Relaxed crystal structures

Zr6RhTe2 (P-62m), relaxed in r2SCAN:
{"group": "P-62m", "cell": {"a": 7.829, "c": 3.683}, "sites": [["Zr", "3f", 0.4083, 0, 0], ["Zr", "3g", 0.7538, 0, 0.5], ["Rh", "1a", 0, 0, 0], ["Te", "2d", "1/3", "2/3", 0.5]]}

ThTe (Fm-3m), relaxed in r2SCAN:
{"group": "Fm-3m", "cell": {"a": 6.32}, "sites": [["Th", "4a", 0, 0, 0], ["Te", "4b", 0.5, 0.5, 0.5]]}

YTe2 (P4/nmm), relaxed in PBEsol:
{"group": "P4/nmm", "origin": 2, "cell": {"a": 4.38, "c": 8.759}, "sites": [["Te", "2a", 0.75, 0.25, 0], ["Y", "2c", 0.25, 0.25, 0.2704], ["Te", "2c", 0.25, 0.25, 0.6286]]}

SnTe (Pm-3m), relaxed in r2SCAN:
{"group": "Pm-3m", "cell": {"a": 3.882}, "sites": [["Sn", "1a", 0, 0, 0], ["Te", "1b", 0.5, 0.5, 0.5]]}

Y4PtTe3 (Pm-3m), relaxed in r2SCAN:
{"group": "Pm-3m", "cell": {"a": 6.083}, "sites": [["Pt", "1a", 0, 0, 0], ["Te", "3c", 0, 0.5, 0.5], ["Y", "3d", 0.5, 0, 0], ["Y", "1b", 0.5, 0.5, 0.5]]}

CaTe3 (Im-3m), relaxed in r2SCAN:
{"group": "Im-3m", "cell": {"a": 6.417}, "sites": [["Ca", "2a", 0, 0, 0], ["Te", "6b", 0, 0.5, 0.5]]}

CaTe3 (P3121), relaxed in r2SCAN:
{"group": "P3_121", "cell": {"a": 9.16, "c": 5.592}, "sites": [["Ca", "3a", 0.3252, 0, "1/3"], ["Te", "3a", 0.8053, 0, "1/3"], ["Te", "6c", 0.1789, 0.6701, 0.9761]]}

Ca2Po5Te (P4/mmm), relaxed in r2SCAN:
{"group": "P4/mmm", "cell": {"a": 6.639, "c": 6.571}, "sites": [["Ca", "1a", 0, 0, 0], ["Ca", "1d", 0.5, 0.5, 0.5], ["Te", "1b", 0, 0, 0.5], ["Po", "1c", 0.5, 0.5, 0], ["Po", "2f", 0, 0.5, 0], ["Po", "2e", 0, 0.5, 0.5]]}

Ba2Po5Te (P4/mmm), relaxed in r2SCAN:
{"group": "P4/mmm", "cell": {"a": 6.967, "c": 6.895}, "sites": [["Ba", "1a", 0, 0, 0], ["Ba", "1d", 0.5, 0.5, 0.5], ["Te", "1b", 0, 0, 0.5], ["Po", "1c", 0.5, 0.5, 0], ["Po", "2f", 0, 0.5, 0], ["Po", "2e", 0, 0.5, 0.5]]}

MgTe3 (Im-3m), relaxed in r2SCAN:
{"group": "Im-3m", "cell": {"a": 6.2}, "sites": [["Mg", "2a", 0, 0, 0], ["Te", "6b", 0, 0.5, 0.5]]}

CaTe3 (Im-3m), relaxed in PBEsol:
{"group": "Im-3m", "cell": {"a": 6.335}, "sites": [["Ca", "2a", 0, 0, 0], ["Te", "6b", 0, 0.5, 0.5]]}
